Relaxed structures from a DFT study of the reaction SiH2(g) + H* → SiH3* (insertion in a surface bond) at a surface Si atom on H-covered Si(111)

They can include metastable forms and reference structures, such as a clean host or a free molecule. Learned potentials proposed many of the starting structures, and made any amorphous part.

A slab (H20Si73), relaxed in r2SCAN+rVV10 with the first 27 atoms held:
93
Lattice="11.5311 0 0 -5.7655 9.9862 0 0 0 30" pbc="T T F"
H 0 0 6
H 3.844 0 6
H 7.687 0 6
H -1.922 3.329 6
H 1.922 3.329 6
H 5.765 3.329 6
H -3.844 6.657 6
H 0 6.657 6
H 3.844 6.657 6
Si 0 0 7.49
Si 3.844 0 7.49
Si 7.687 0 7.49
Si -1.922 3.329 7.49
Si 1.922 3.329 7.49
Si 5.765 3.329 7.49
Si -3.844 6.657 7.49
Si 0 6.657 7.49
Si 3.844 6.657 7.49
Si 0 2.219 8.275
Si 3.844 2.219 8.275
Si 7.687 2.219 8.275
Si -1.922 5.548 8.275
Si 1.922 5.548 8.275
Si 5.766 5.548 8.275
Si -3.844 8.877 8.275
Si 0 8.877 8.275
Si 3.844 8.877 8.275
Si 0 2.219 10.624
Si 3.844 2.219 10.624
Si 7.688 2.219 10.624
Si -1.922 5.547 10.624
Si 1.922 5.548 10.625
Si 5.766 5.547 10.624
Si -3.843 8.877 10.623
Si 0.001 8.877 10.624
Si 3.844 8.877 10.624
Si 1.923 1.109 11.409
Si 5.767 1.109 11.411
Si 9.61 1.109 11.411
Si 0.001 4.438 11.411
Si 3.845 4.438 11.411
Si 7.688 4.438 11.411
Si -1.921 7.767 11.408
Si 1.923 7.767 11.411
Si 5.766 7.767 11.409
Si 1.923 1.109 13.761
Si 5.767 1.109 13.764
Si 9.61 1.109 13.764
Si 0.001 4.438 13.764
Si 3.845 4.438 13.764
Si 7.689 4.437 13.764
Si -1.921 7.767 13.761
Si 1.923 7.766 13.764
Si 5.767 7.767 13.761
Si 1.924 3.327 14.549
Si -3.842 6.657 14.547
Si 0.001 6.657 14.549
Si 3.847 6.657 14.549
Si -5.763 9.985 14.547
Si -1.92 9.985 14.547
Si -1.92 3.328 14.552
Si 5.767 3.328 14.552
Si 1.924 9.985 14.552
Si -1.919 3.328 16.904
Si 1.924 3.329 16.901
Si 5.767 3.328 16.904
Si -3.842 6.657 16.898
Si 0.004 6.655 16.9
Si 3.844 6.655 16.9
Si -5.763 9.985 16.898
Si -1.92 9.985 16.898
Si 1.924 9.985 16.905
Si 0.003 2.217 17.664
Si 3.845 2.217 17.664
Si 7.69 2.218 17.666
Si -1.92 5.548 17.664
Si 1.924 5.546 17.676
Si 5.769 5.548 17.664
Si -3.841 8.875 17.661
Si 0.001 8.875 17.664
Si 3.848 8.875 17.664
H 0.003 2.208 19.16
H 3.846 2.208 19.16
H 7.69 2.218 19.162
H -1.927 5.552 19.159
H 5.776 5.552 19.159
H -3.841 8.875 19.157
H -0.006 8.879 19.159
H 3.855 8.879 19.159
Si 1.923 5.552 20.016
H 0.711 4.862 20.53
H 3.128 4.853 20.533
H 1.928 6.95 20.522
